Relaxed structures from a DFT study of an adatom of Cl on free-standing monolayer SnSe (puckered)

They can include metastable forms and reference structures, such as a clean host or a free molecule. Learned potentials proposed many of the starting structures, and made any amorphous part.

A slab (ClSe50Sn50, net moment 1 μB), relaxed in HSE06:
101
Lattice="20.9809 0 0 0 22.5508 0 0 0 19" pbc="T T F"
Sn 16.793 0.007 6.83
Sn 20.975 0.004 6.83
Se 18.884 20.732 6.882
Sn 4.195 0.02 6.965
Sn 8.394 0.036 6.997
Sn 12.593 0.023 6.965
Sn 4.186 4.547 7.015
Sn 8.389 4.547 7.013
Sn 16.786 4.543 6.972
Sn 20.974 4.54 6.972
Sn 12.593 4.55 7.015
Sn 0 9.06 7.03
Sn 4.196 9.059 7.046
Sn 12.584 9.062 7.046
Sn 16.781 9.062 7.03
Sn 0.001 13.563 7.034
Sn 16.78 13.565 7.033
Sn 4.192 18.079 7.015
Sn 8.397 18.066 7.022
Sn 12.602 18.082 7.014
Sn 16.812 18.097 6.99
Sn 20.964 18.095 6.991
Se 18.879 2.665 7.142
Sn 8.39 9.062 7.073
Sn 4.194 13.575 7.061
Sn 8.39 13.588 7.067
Sn 12.587 13.579 7.061
Se 2.103 20.69 7.143
Se 14.686 20.693 7.14
Se 2.093 2.672 7.162
Se 6.289 2.672 7.182
Se 10.492 2.675 7.181
Se 14.686 2.675 7.162
Se 2.102 7.185 7.214
Se 6.298 7.18 7.237
Se 10.484 7.182 7.236
Se 14.678 7.188 7.214
Se 18.88 7.189 7.201
Se 2.104 11.69 7.24
Se 14.676 11.694 7.239
Se 18.881 11.692 7.228
Se 2.08 16.221 7.225
Se 6.295 16.198 7.233
Se 10.498 16.2 7.233
Se 14.712 16.224 7.224
Se 18.886 16.201 7.203
Se 6.298 20.71 7.187
Se 10.493 20.712 7.187
Se 6.292 11.707 7.258
Se 10.49 11.709 7.258
Se 16.841 0.313 9.516
Se 20.918 0.313 9.515
Se 4.174 0.408 9.632
Se 12.607 0.412 9.631
Se 16.789 4.904 9.641
Se 20.971 4.902 9.641
Se 8.392 0.423 9.66
Se 4.176 4.893 9.686
Se 8.391 4.898 9.686
Se 12.604 4.896 9.686
Se 4.196 9.426 9.713
Se 8.391 9.437 9.738
Se 12.585 9.43 9.713
Se 16.784 9.429 9.697
Se 20.977 9.427 9.697
Se -0.002 13.952 9.696
Se 4.181 13.972 9.726
Se 8.393 13.97 9.731
Se 12.605 13.976 9.726
Se 16.785 13.954 9.696
Se 4.186 18.48 9.675
Se 8.399 18.473 9.683
Se 12.612 18.483 9.674
Se 16.841 18.53 9.665
Se 20.938 18.527 9.667
Sn 18.892 20.339 9.74
Sn 2.041 2.227 9.812
Sn 14.737 2.231 9.812
Sn 18.879 2.213 9.801
Sn 6.283 2.288 9.844
Sn 10.495 2.291 9.844
Sn 2.097 20.384 9.828
Sn 14.705 20.389 9.825
Sn 2.077 6.772 9.875
Sn 6.279 6.765 9.894
Sn 10.501 6.767 9.894
Sn 14.703 6.776 9.875
Sn 18.881 6.774 9.861
Sn 2.093 11.298 9.903
Sn 6.289 11.305 9.919
Sn 10.492 11.307 9.919
Sn 14.688 11.301 9.903
Sn 18.881 11.304 9.893
Sn 2.09 15.831 9.889
Sn 6.292 15.846 9.902
Sn 10.493 15.848 9.902
Sn 14.696 15.835 9.887
Sn 18.883 15.831 9.877
Sn 6.294 20.341 9.858
Sn 10.504 20.344 9.857
Cl 18.887 20.586 12.17

A slab (ClSe50Sn50, charge -1), relaxed in r2SCAN+rVV10:
101
Lattice="20.8404 0 0 0 22.4615 0 0 0 19" pbc="T T F"
Se 2.083 2.561 6.65
Sn 0.078 4.411 6.649
Sn 8.312 0.017 6.704
Sn 12.504 0.026 6.699
Sn 16.696 0.017 6.699
Sn 0.06 0.112 6.724
Sn 4.11 0.114 6.738
Sn 4.088 4.412 6.654
Sn 8.306 4.503 6.694
Sn 12.504 4.525 6.689
Sn 16.701 4.502 6.687
Sn 0.008 8.99 6.677
Sn 4.159 8.989 6.679
Sn 8.318 9.016 6.686
Sn 12.504 9.012 6.684
Sn 16.69 9.016 6.683
Sn 0.004 13.527 6.693
Sn 4.164 13.526 6.694
Sn 8.333 13.523 6.689
Sn 12.504 13.533 6.688
Sn 16.675 13.523 6.688
Sn 0.001 18.045 6.718
Sn 4.168 18.044 6.718
Sn 8.323 18.032 6.702
Sn 12.504 18.006 6.695
Sn 16.685 18.033 6.701
Se 6.249 2.613 6.947
Se 18.757 2.614 6.944
Se 10.42 2.665 6.943
Se 14.589 2.665 6.942
Se 2.083 7.123 6.922
Se 6.255 7.154 6.923
Se 10.414 7.153 6.933
Se 14.595 7.153 6.933
Se 18.753 7.155 6.924
Se 2.084 11.661 6.935
Se 6.246 11.658 6.935
Se 10.42 11.663 6.936
Se 14.588 11.664 6.935
Se 18.763 11.659 6.934
Se 10.414 16.146 6.942
Se 14.593 16.146 6.94
Se 18.764 16.161 6.948
Se 2.084 16.167 6.953
Se 6.244 16.16 6.95
Se 6.251 20.632 6.964
Se 10.427 20.622 6.957
Se 14.581 20.622 6.955
Se 18.756 20.631 6.958
Se 2.085 20.651 6.966
Se 0.008 4.855 9.336
Se 4.159 4.854 9.341
Se 16.684 4.898 9.345
Se 0.003 9.395 9.339
Se 4.163 9.395 9.342
Se 8.335 9.409 9.347
Se 12.504 9.404 9.343
Se 16.673 9.41 9.344
Se 16.68 13.9 9.35
Se 4.187 0.355 9.41
Se 8.346 0.409 9.368
Se 12.504 0.419 9.359
Se 16.664 0.41 9.363
Se 20.823 0.355 9.395
Se 8.325 4.898 9.352
Se 12.505 4.92 9.35
Se 0.003 13.907 9.356
Se 4.165 13.906 9.357
Se 8.328 13.9 9.351
Se 12.504 13.903 9.35
Se 0.002 18.401 9.382
Se 4.166 18.401 9.382
Se 8.344 18.378 9.365
Se 12.505 18.373 9.362
Se 16.664 18.378 9.363
Sn 6.229 2.257 9.622
Sn 10.414 2.28 9.606
Sn 14.595 2.279 9.606
Sn 18.783 2.255 9.618
Sn 2.083 6.696 9.593
Sn 6.199 6.729 9.587
Sn 18.809 6.728 9.586
Sn 10.404 6.77 9.595
Sn 14.606 6.769 9.595
Sn 2.083 11.254 9.595
Sn 6.243 11.259 9.597
Sn 10.416 11.271 9.597
Sn 14.592 11.272 9.596
Sn 18.764 11.26 9.595
Sn 2.084 15.777 9.613
Sn 6.248 15.773 9.611
Sn 10.415 15.769 9.604
Sn 14.593 15.769 9.602
Sn 18.76 15.773 9.609
Sn 10.418 20.241 9.618
Sn 14.591 20.242 9.616
Sn 2.084 20.299 9.646
Sn 6.244 20.267 9.63
Sn 18.764 20.267 9.625
Sn 2.084 2.12 10.014
Cl 2.076 1.264 12.351

A slab (ClSe50Sn50, charge -1), relaxed in r2SCAN+rVV10:
101
Lattice="20.8404 0 0 0 22.4615 0 0 0 19" pbc="T T F"
Se 18.757 20.531 6.643
Sn 4.139 0.01 6.696
Sn 8.337 0.039 6.697
Sn 12.535 0.01 6.696
Sn 4.149 4.53 6.691
Sn 8.337 4.523 6.688
Sn 12.524 4.53 6.691
Sn 16.684 4.496 6.681
Sn 20.831 4.496 6.681
Sn 4.164 9.034 6.698
Sn 8.337 9.049 6.701
Sn 12.509 9.034 6.698
Sn 16.678 9.041 6.703
Sn 20.836 9.041 6.702
Sn 4.154 13.548 6.716
Sn 8.337 13.513 6.708
Sn 12.519 13.548 6.716
Sn 0 13.559 6.73
Sn 16.674 13.559 6.731
Sn 4.148 17.987 6.712
Sn 8.337 17.997 6.711
Sn 12.526 17.987 6.712
Sn 16.732 18.083 6.742
Sn 20.782 18.083 6.742
Sn 16.749 22.38 6.656
Sn 20.765 22.38 6.656
Se 18.757 2.627 6.93
Se 2.087 2.666 6.928
Se 6.245 2.664 6.935
Se 10.429 2.664 6.935
Se 14.587 2.666 6.928
Se 2.076 7.169 6.94
Se 6.253 7.175 6.939
Se 10.421 7.175 6.939
Se 14.598 7.169 6.94
Se 18.757 7.175 6.942
Se 6.253 20.638 6.949
Se 10.421 20.638 6.95
Se 2.077 11.674 6.961
Se 6.246 11.655 6.95
Se 10.428 11.655 6.95
Se 14.597 11.674 6.961
Se 18.757 11.679 6.964
Se 2.085 16.142 6.973
Se 6.262 16.131 6.97
Se 10.412 16.131 6.97
Se 14.589 16.142 6.974
Se 18.757 16.16 6.981
Se 2.084 20.582 6.956
Se 14.59 20.582 6.957
Se 16.682 0.362 9.343
Se 20.832 0.362 9.343
Se 8.337 4.913 9.347
Se 16.679 4.903 9.343
Se 20.835 4.903 9.343
Se 4.156 0.411 9.353
Se 8.337 0.434 9.357
Se 12.518 0.411 9.353
Se 4.166 4.919 9.353
Se 12.507 4.919 9.353
Se 4.159 9.407 9.36
Se 8.337 9.41 9.364
Se 12.514 9.407 9.36
Se 16.676 9.417 9.366
Se 20.838 9.417 9.366
Se -0.001 13.914 9.394
Se 4.177 13.89 9.38
Se 8.337 13.879 9.375
Se 12.496 13.89 9.38
Se 16.674 13.914 9.394
Se 0.018 18.33 9.413
Se 16.656 18.33 9.413
Se 4.181 18.382 9.376
Se 8.337 18.397 9.369
Se 12.493 18.382 9.376
Sn 2.031 2.239 9.591
Sn 14.642 2.239 9.591
Sn 18.757 2.203 9.601
Sn 6.235 2.284 9.597
Sn 10.439 2.284 9.597
Sn 2.073 6.77 9.6
Sn 6.248 6.782 9.599
Sn 10.425 6.782 9.599
Sn 14.601 6.77 9.6
Sn 18.757 6.763 9.601
Sn 2.081 11.282 9.621
Sn 6.246 11.277 9.611
Sn 10.427 11.277 9.611
Sn 14.593 11.282 9.621
Sn 18.757 11.289 9.623
Sn 6.252 15.749 9.632
Sn 10.421 15.749 9.632
Sn 2.077 15.782 9.64
Sn 14.597 15.782 9.64
Sn 2.062 20.228 9.631
Sn 14.612 20.228 9.632
Sn 6.247 20.256 9.614
Sn 10.426 20.256 9.614
Sn 18.757 15.811 9.661
Sn 18.757 20.109 10.005
Cl 18.757 19.3 12.357

A slab (ClSe50Sn50, charge -2, net moment 1 μB), relaxed in r2SCAN+rVV10:
101
Lattice="20.8404 0 0 0 22.4615 0 0 0 19" pbc="T T F"
Se 18.756 2.543 6.625
Sn 16.768 4.436 6.646
Sn 20.744 4.436 6.645
Sn 8.337 4.521 6.648
Sn 4.123 9.019 6.646
Sn 8.337 9.008 6.635
Sn 12.551 9.02 6.646
Sn 8.337 13.533 6.645
Sn 4.12 0.023 6.679
Sn 8.337 0.02 6.664
Sn 12.553 0.025 6.68
Sn 16.748 0.136 6.738
Sn 20.762 0.137 6.736
Sn 4.119 4.506 6.661
Sn 12.554 4.507 6.662
Sn 16.694 9.009 6.658
Sn 20.817 9.009 6.657
Sn 4.14 13.529 6.652
Sn 12.533 13.529 6.652
Sn 16.694 13.55 6.675
Sn 20.819 13.549 6.674
Sn 4.129 18.044 6.675
Sn 8.337 18 6.659
Sn 12.544 18.045 6.676
Sn 16.69 18.069 6.708
Sn 20.821 18.068 6.708
Se 2.072 2.603 6.908
Se 14.601 2.602 6.909
Se 6.247 2.661 6.881
Se 10.426 2.661 6.882
Se 2.074 7.137 6.874
Se 14.598 7.136 6.874
Se 18.756 7.1 6.884
Se 6.24 7.151 6.861
Se 10.434 7.151 6.862
Se 2.066 11.643 6.879
Se 14.607 11.642 6.879
Se 18.756 11.639 6.89
Se 6.244 11.662 6.86
Se 10.429 11.662 6.86
Se 6.241 16.143 6.874
Se 10.432 16.142 6.874
Se 18.756 16.143 6.916
Se 2.064 16.152 6.902
Se 14.608 16.151 6.902
Se 2.073 20.616 6.926
Se 6.252 20.621 6.898
Se 10.421 20.621 6.899
Se 14.599 20.616 6.928
Se 18.756 20.63 6.941
Se 4.189 0.397 9.341
Se 8.336 0.4 9.323
Se 12.483 0.397 9.343
Se 4.17 4.891 9.315
Se 8.336 4.9 9.307
Se 12.503 4.892 9.316
Se 16.677 4.856 9.328
Se 20.837 4.855 9.327
Se 0.003 9.393 9.316
Se 4.176 9.392 9.305
Se 8.336 9.387 9.292
Se 12.497 9.392 9.305
Se 16.67 9.393 9.316
Se 0.003 13.9 9.335
Se 4.169 13.883 9.312
Se 8.336 13.873 9.307
Se 12.503 13.884 9.313
Se 16.671 13.9 9.336
Se 8.336 18.348 9.325
Se 4.188 18.361 9.338
Se 12.484 18.362 9.338
Se 0.019 0.362 9.407
Se 16.655 0.363 9.409
Se 0.004 18.396 9.37
Se 16.669 18.397 9.37
Sn 6.262 2.305 9.543
Sn 10.409 2.304 9.544
Sn 2.056 6.736 9.537
Sn 14.617 6.735 9.537
Sn 6.253 6.798 9.522
Sn 10.419 6.798 9.523
Sn 18.757 11.249 9.549
Sn 2.1 11.267 9.539
Sn 6.258 11.294 9.518
Sn 10.414 11.293 9.518
Sn 14.573 11.266 9.539
Sn 6.265 15.788 9.533
Sn 10.407 15.787 9.533
Sn 2.085 2.265 9.58
Sn 14.589 2.264 9.582
Sn 18.757 6.699 9.555
Sn 2.102 15.775 9.56
Sn 14.571 15.774 9.56
Sn 18.757 15.77 9.574
Sn 2.103 20.268 9.589
Sn 6.264 20.264 9.557
Sn 10.407 20.263 9.558
Sn 14.57 20.267 9.59
Sn 18.757 20.29 9.616
Sn 18.759 2.152 9.965
Cl 18.763 1.434 12.375

A slab (ClSe50Sn50, charge +1), relaxed in HSE06:
101
Lattice="20.9809 0 0 0 22.5508 0 0 0 19" pbc="T T F"
Sn 4.228 0.041 7.15
Sn 12.556 0.041 7.15
Sn 4.213 4.542 7.119
Sn 8.392 4.523 7.14
Sn 12.571 4.542 7.119
Sn 0.003 4.558 7.134
Sn 16.782 4.558 7.135
Sn 0.005 9.03 7.123
Sn 4.209 9.033 7.125
Sn 8.392 9.032 7.114
Sn 12.576 9.033 7.125
Sn 16.78 9.03 7.123
Sn 0.009 13.515 7.139
Sn 4.209 13.546 7.146
Sn 12.576 13.546 7.145
Sn 16.776 13.515 7.139
Sn 8.392 0.029 7.151
Sn 0.096 0.166 7.161
Sn 16.689 0.166 7.161
Sn 8.392 13.591 7.166
Sn 0.029 18.022 7.152
Sn 16.756 18.022 7.151
Sn 4.206 18.115 7.196
Sn 8.392 18.081 7.172
Sn 12.579 18.115 7.196
Se 6.288 2.647 7.343
Se 10.497 2.647 7.343
Se 2.111 7.171 7.331
Se 6.311 7.154 7.328
Se 10.474 7.154 7.328
Se 14.674 7.171 7.331
Se 18.883 7.154 7.332
Se 2.113 11.661 7.342
Se 14.672 11.661 7.342
Se 18.883 11.665 7.346
Se 2.104 2.664 7.351
Se 14.68 2.664 7.351
Se 18.883 2.693 7.356
Se 6.304 11.708 7.358
Se 10.481 11.708 7.358
Se 2.09 16.214 7.402
Se 6.271 16.223 7.384
Se 10.514 16.223 7.384
Se 14.695 16.214 7.402
Se 18.883 16.187 7.387
Se 2.089 20.745 7.363
Se 6.304 20.7 7.375
Se 10.481 20.7 7.375
Se 14.696 20.745 7.363
Se 18.883 20.854 7.497
Se 4.188 0.397 9.826
Se 8.392 0.433 9.819
Se 12.597 0.397 9.826
Se 0.04 0.485 9.798
Se 16.745 0.486 9.798
Se 0.011 4.923 9.803
Se 4.209 4.928 9.782
Se 8.392 4.887 9.811
Se 12.576 4.928 9.781
Se 16.774 4.923 9.803
Se 0.006 9.399 9.793
Se 4.22 9.409 9.796
Se 8.392 9.419 9.783
Se 12.565 9.409 9.796
Se 16.779 9.399 9.793
Se 0.013 13.881 9.816
Se 4.2 13.925 9.824
Se 12.585 13.925 9.823
Se 16.771 13.881 9.816
Se 8.392 13.974 9.838
Se 8.393 18.438 9.842
Sn 18.883 19.83 9.808
Se 0.03 18.426 9.882
Se 16.755 18.426 9.881
Se 4.175 18.521 9.86
Se 12.61 18.522 9.86
Sn 2.102 2.334 10.035
Sn 6.307 2.303 10.014
Sn 10.477 2.303 10.014
Sn 14.682 2.335 10.035
Sn 18.883 2.324 10.028
Sn 2.109 6.798 10.004
Sn 6.3 6.785 10.001
Sn 10.485 6.785 10.001
Sn 14.676 6.798 10.004
Sn 18.883 6.794 10.004
Sn 2.109 11.264 10.011
Sn 6.304 11.28 10.022
Sn 10.481 11.281 10.022
Sn 14.676 11.264 10.011
Sn 18.883 11.255 10.015
Sn 6.302 15.837 10.047
Sn 10.483 15.836 10.047
Sn 2.195 20.517 10.036
Sn 14.59 20.517 10.036
Sn 2.122 15.725 10.058
Sn 14.662 15.725 10.058
Sn 18.883 15.702 10.052
Sn 6.311 20.339 10.051
Sn 10.474 20.339 10.051
Cl 18.882 20.892 11.886

A slab (ClSe50Sn50, charge +1), relaxed in HSE06:
101
Lattice="20.9809 0 0 0 22.5508 0 0 0 19" pbc="T T F"
Sn 4.23 0.047 7.142
Sn 8.392 0.035 7.142
Sn 12.555 0.048 7.142
Sn 4.212 4.549 7.112
Sn 8.392 4.531 7.133
Sn 12.572 4.549 7.113
Sn 0.001 4.564 7.13
Sn 16.785 4.564 7.13
Sn 0.004 9.038 7.122
Sn 4.207 9.04 7.123
Sn 8.393 9.038 7.11
Sn 12.578 9.039 7.122
Sn 16.781 9.037 7.122
Sn 0.009 13.522 7.139
Sn 16.776 13.521 7.139
Sn 4.209 13.551 7.143
Sn 12.576 13.551 7.143
Sn 0.029 18.027 7.147
Sn 16.756 18.028 7.147
Sn 0.097 0.168 7.155
Sn 16.687 0.17 7.155
Sn 8.393 13.595 7.163
Sn 4.206 18.119 7.191
Sn 8.393 18.085 7.165
Sn 12.579 18.12 7.191
Se 2.103 2.671 7.343
Se 6.287 2.654 7.336
Se 10.497 2.654 7.336
Se 14.682 2.67 7.343
Se 2.11 7.179 7.329
Se 6.31 7.162 7.322
Se 10.475 7.161 7.322
Se 14.675 7.178 7.329
Se 18.883 7.162 7.331
Se 2.113 11.667 7.341
Se 14.672 11.667 7.341
Se 18.883 11.672 7.347
Se 18.883 2.698 7.353
Se 6.304 11.713 7.355
Se 10.481 11.713 7.355
Se 2.09 16.217 7.399
Se 6.271 16.226 7.378
Se 10.514 16.226 7.378
Se 14.695 16.218 7.399
Se 18.882 16.191 7.384
Se 2.091 20.748 7.355
Se 6.304 20.705 7.366
Se 10.481 20.705 7.366
Se 14.694 20.75 7.355
Se 18.883 20.859 7.497
Se 4.188 0.402 9.818
Se 8.392 0.438 9.81
Se 12.596 0.402 9.818
Se 0.042 0.49 9.791
Se 16.743 0.49 9.792
Se 0.011 4.927 9.799
Se 4.209 4.933 9.775
Se 8.392 4.892 9.804
Se 12.576 4.932 9.776
Se 16.774 4.927 9.799
Se 0.006 9.406 9.793
Se 4.22 9.414 9.794
Se 8.393 9.424 9.78
Se 12.565 9.414 9.794
Se 16.779 9.406 9.793
Se 0.013 13.889 9.816
Se 4.201 13.931 9.82
Se 12.585 13.932 9.82
Se 16.771 13.889 9.816
Se 8.393 13.98 9.835
Se 8.392 18.444 9.835
Sn 18.883 19.834 9.808
Se 0.033 18.431 9.876
Se 16.752 18.433 9.876
Se 4.175 18.527 9.855
Se 12.609 18.528 9.854
Sn 2.104 2.34 10.027
Sn 6.307 2.309 10.007
Sn 10.476 2.31 10.007
Sn 14.681 2.34 10.028
Sn 18.883 2.324 10.024
Sn 2.109 6.801 10.001
Sn 6.299 6.79 9.995
Sn 10.485 6.789 9.995
Sn 14.676 6.801 10.001
Sn 18.883 6.797 10.003
Sn 2.109 11.27 10.01
Sn 6.304 11.285 10.019
Sn 10.481 11.285 10.019
Sn 14.676 11.27 10.009
Sn 18.883 11.262 10.016
Sn 18.883 15.712 10.05
Sn 6.303 15.844 10.042
Sn 10.482 15.843 10.042
Sn 6.311 20.346 10.042
Sn 10.473 20.346 10.042
Sn 2.194 20.523 10.029
Sn 14.589 20.525 10.028
Sn 2.124 15.733 10.056
Sn 14.661 15.733 10.056
Cl 18.885 20.888 11.89

A slab (ClSe50Sn50, net moment 1 μB), relaxed in HSE06:
101
Lattice="20.9809 0 0 0 22.5508 0 0 0 19" pbc="T T F"
Sn 0.007 4.496 6.826
Sn 4.189 4.496 6.826
Se 2.098 2.669 6.887
Sn 0.021 0.034 6.983
Sn 4.175 0.034 6.984
Sn 8.383 0.016 7.014
Sn 12.589 0 7.022
Sn 16.794 0.016 7.014
Sn 8.391 4.509 6.963
Sn 12.589 4.521 6.995
Sn 16.786 4.509 6.963
Sn 0.003 9.032 6.97
Sn 4.193 9.032 6.969
Sn 8.385 9.034 7.009
Sn 12.589 9.035 7.011
Sn 16.792 9.035 7.01
Sn 4.198 13.551 7.026
Sn 8.394 13.55 7.042
Sn 16.783 13.55 7.043
Sn 20.979 13.551 7.027
Sn 4.199 18.053 7.032
Sn 20.978 18.053 7.032
Se 6.297 2.632 7.141
Se 18.88 2.632 7.141
Se 2.098 7.157 7.14
Sn 12.589 13.546 7.066
Sn 8.392 18.064 7.057
Sn 12.589 18.076 7.065
Sn 16.785 18.064 7.058
Se 10.491 2.645 7.189
Se 14.685 2.645 7.189
Se 6.291 7.16 7.161
Se 10.488 7.161 7.181
Se 14.689 7.161 7.181
Se 18.886 7.16 7.161
Se 2.098 11.678 7.198
Se 6.301 11.678 7.211
Se 10.494 11.668 7.232
Se 14.682 11.668 7.233
Se 18.876 11.677 7.212
Se 2.098 16.181 7.225
Se 6.301 16.18 7.236
Se 18.876 16.18 7.237
Se 2.098 20.692 7.201
Se 6.272 20.71 7.226
Se 10.486 20.685 7.233
Se 14.691 20.685 7.233
Se 18.905 20.71 7.226
Se 10.489 16.196 7.255
Se 14.688 16.195 7.256
Se 0.06 4.804 9.51
Se 4.136 4.804 9.51
Se 8.372 4.897 9.629
Se 16.804 4.896 9.63
Se 0.006 9.394 9.639
Se 4.19 9.394 9.638
Se 8.374 0.417 9.673
Se 12.588 0.404 9.683
Se 16.803 0.417 9.673
Se 0.048 0.466 9.658
Se 4.149 0.466 9.658
Sn 2.098 2.275 9.742
Se 12.588 4.909 9.658
Se 8.374 9.383 9.68
Se 12.588 9.387 9.684
Se 16.803 9.382 9.681
Se 0.002 13.918 9.694
Se 4.195 13.918 9.693
Se 8.394 13.918 9.709
Se 12.588 13.922 9.731
Se 16.783 13.917 9.711
Se 0.003 18.441 9.696
Se 4.193 18.441 9.695
Se 8.376 18.46 9.723
Se 12.588 18.457 9.729
Se 16.801 18.46 9.724
Sn 6.283 2.325 9.826
Sn 18.894 2.325 9.826
Sn 2.098 6.704 9.798
Sn 6.243 6.719 9.811
Sn 18.933 6.719 9.811
Sn 10.482 6.776 9.843
Sn 14.694 6.775 9.843
Sn 10.483 2.275 9.859
Sn 14.695 2.275 9.859
Sn 2.098 11.264 9.858
Sn 6.277 11.264 9.871
Sn 10.477 11.255 9.89
Sn 14.7 11.254 9.891
Sn 18.9 11.264 9.872
Sn 2.098 15.793 9.89
Sn 6.291 15.789 9.9
Sn 10.488 15.792 9.916
Sn 14.689 15.792 9.917
Sn 18.886 15.788 9.901
Sn 2.098 20.321 9.876
Sn 6.286 20.319 9.89
Sn 10.487 20.333 9.901
Sn 14.69 20.333 9.901
Sn 18.891 20.318 9.89
Cl 2.097 2.497 12.174

A slab (ClSe50Sn50, net moment 1 μB), relaxed in HSE06:
101
Lattice="20.9809 0 0 0 22.5508 0 0 0 19" pbc="T T F"
Sn 16.792 0.017 6.826
Sn 20.975 0.017 6.826
Se 18.883 20.743 6.888
Sn 4.196 0.031 6.964
Sn 8.393 0.042 6.997
Sn 12.59 0.031 6.964
Sn 4.189 4.556 7.011
Sn 8.393 4.556 7.012
Sn 12.596 4.556 7.011
Sn 16.788 4.556 6.973
Sn 20.978 4.556 6.973
Sn 0.003 9.073 7.028
Sn 4.199 9.072 7.044
Sn 12.587 9.072 7.044
Sn 16.783 9.073 7.028
Sn 0.003 13.575 7.033
Sn 16.782 13.575 7.033
Sn 4.188 18.087 7.014
Sn 8.393 18.072 7.022
Sn 12.598 18.087 7.014
Sn 16.806 18.107 6.985
Sn 20.96 18.107 6.984
Se 18.883 2.68 7.144
Sn 8.393 9.066 7.067
Sn 4.197 13.585 7.058
Sn 8.393 13.596 7.065
Sn 12.589 13.585 7.058
Se 2.1 20.704 7.14
Se 14.685 20.704 7.139
Se 2.095 2.682 7.164
Se 6.292 2.682 7.182
Se 10.494 2.682 7.182
Se 14.69 2.682 7.164
Se 2.104 7.2 7.214
Se 6.298 7.189 7.235
Se 10.487 7.189 7.235
Se 14.681 7.2 7.214
Se 18.883 7.2 7.201
Se 2.106 11.701 7.239
Se 14.68 11.701 7.239
Se 18.883 11.704 7.227
Se 2.076 16.232 7.226
Se 6.29 16.205 7.233
Se 10.495 16.205 7.233
Se 14.71 16.232 7.226
Se 18.883 16.212 7.202
Se 6.295 20.717 7.188
Se 10.49 20.717 7.188
Se 6.293 11.716 7.256
Se 10.492 11.716 7.256
Se 16.846 0.324 9.51
Se 20.92 0.325 9.51
Se 4.177 0.418 9.631
Se 12.609 0.418 9.631
Se 16.791 4.916 9.641
Se 20.975 4.916 9.641
Se 8.393 0.43 9.659
Se 4.178 4.904 9.682
Se 8.393 4.907 9.685
Se 12.608 4.904 9.682
Se -0.002 9.44 9.696
Se 4.198 9.438 9.711
Se 8.393 9.444 9.732
Se 12.587 9.438 9.711
Se 16.787 9.44 9.696
Se -0.002 13.961 9.696
Se 4.179 13.982 9.723
Se 8.393 13.978 9.729
Se 12.606 13.982 9.723
Se 16.787 13.962 9.696
Se 4.177 18.489 9.674
Se 8.393 18.476 9.683
Se 12.608 18.489 9.674
Se 16.835 18.54 9.66
Se 20.932 18.54 9.659
Sn 18.883 20.353 9.743
Sn 2.047 2.239 9.814
Sn 14.739 2.239 9.814
Sn 18.883 2.224 9.801
Sn 6.287 2.297 9.844
Sn 10.498 2.297 9.844
Sn 2.087 20.396 9.825
Sn 14.698 20.396 9.825
Sn 2.082 6.786 9.874
Sn 6.282 6.775 9.893
Sn 10.504 6.775 9.893
Sn 14.704 6.786 9.874
Sn 18.883 6.787 9.861
Sn 2.095 11.311 9.902
Sn 6.292 11.313 9.918
Sn 10.493 11.313 9.918
Sn 14.69 11.311 9.902
Sn 18.883 11.315 9.892
Sn 2.09 15.841 9.89
Sn 14.695 15.842 9.89
Sn 18.883 15.841 9.876
Sn 6.292 15.854 9.901
Sn 10.494 15.854 9.901
Sn 6.287 20.347 9.858
Sn 10.499 20.347 9.858
Cl 18.884 20.595 12.174

A slab (ClSe50Sn50, charge -1), relaxed in HSE06:
101
Lattice="20.9809 0 0 0 22.5508 0 0 0 19" pbc="T T F"
Se 18.883 20.632 6.602
Sn 16.865 22.476 6.65
Sn 20.901 22.476 6.65
Sn 4.167 0.017 6.702
Sn 8.392 0.046 6.703
Sn 12.618 0.017 6.702
Sn 8.392 4.548 6.688
Sn 16.793 4.522 6.68
Sn 20.972 4.522 6.68
Sn 4.177 4.555 6.69
Sn 12.608 4.555 6.69
Sn 4.193 9.079 6.698
Sn 8.392 9.094 6.701
Sn 12.592 9.079 6.698
Sn 16.79 9.084 6.704
Sn 20.976 9.084 6.704
Sn 0 13.621 6.74
Sn 4.181 13.613 6.724
Sn 8.392 13.578 6.714
Sn 12.604 13.613 6.724
Sn 16.785 13.621 6.74
Sn 4.172 18.068 6.723
Sn 8.392 18.075 6.718
Sn 12.613 18.068 6.722
Sn 16.85 18.175 6.777
Sn 20.915 18.175 6.777
Se 18.883 2.646 6.862
Se 2.102 2.685 6.866
Se 6.287 2.681 6.87
Se 10.497 2.681 6.87
Se 14.683 2.685 6.866
Se 2.09 7.205 6.872
Se 6.294 7.212 6.872
Se 10.49 7.212 6.872
Se 14.695 7.205 6.872
Se 18.883 7.211 6.875
Se 2.089 11.729 6.897
Se 6.287 11.71 6.884
Se 10.498 11.71 6.884
Se 14.696 11.729 6.897
Se 18.883 11.734 6.901
Se 2.095 16.217 6.919
Se 6.303 16.201 6.908
Se 10.482 16.201 6.908
Se 14.69 16.218 6.919
Se 18.883 16.237 6.932
Se 2.098 20.669 6.897
Se 6.294 20.726 6.89
Se 10.491 20.726 6.89
Se 14.687 20.669 6.897
Se 16.795 0.376 9.333
Se 20.971 0.376 9.333
Se 8.392 4.941 9.345
Se 16.79 4.93 9.34
Se 20.975 4.93 9.34
Se 4.185 0.423 9.357
Se 8.392 0.444 9.362
Se 12.599 0.423 9.357
Se 4.194 4.947 9.35
Se 12.59 4.947 9.35
Se 4.187 9.45 9.36
Se 12.598 9.45 9.36
Se 8.392 9.455 9.363
Se 16.788 9.459 9.366
Se 20.978 9.459 9.366
Se 8.392 13.938 9.381
Se 0.001 13.971 9.403
Se 4.206 13.95 9.387
Se 12.579 13.95 9.387
Se 16.784 13.971 9.403
Se 0.021 18.417 9.449
Se 16.764 18.417 9.449
Se 4.209 18.461 9.386
Se 8.392 18.476 9.376
Se 12.575 18.462 9.386
Sn 18.883 2.226 9.532
Sn 2.045 2.258 9.528
Sn 6.278 2.303 9.532
Sn 10.507 2.303 9.532
Sn 14.739 2.258 9.528
Sn 2.088 6.806 9.532
Sn 6.29 6.818 9.531
Sn 10.495 6.818 9.531
Sn 14.697 6.806 9.532
Sn 18.883 6.798 9.533
Sn 6.288 11.331 9.543
Sn 10.497 11.331 9.543
Sn 2.094 11.332 9.555
Sn 14.69 11.332 9.555
Sn 18.883 11.339 9.558
Sn 6.294 15.819 9.568
Sn 10.491 15.819 9.568
Sn 2.091 15.853 9.582
Sn 14.693 15.853 9.582
Sn 18.883 15.868 9.604
Sn 2.081 20.32 9.573
Sn 6.29 20.344 9.553
Sn 10.495 20.344 9.553
Sn 14.704 20.32 9.573
Sn 18.883 20.226 9.995
Cl 18.883 19.591 12.398
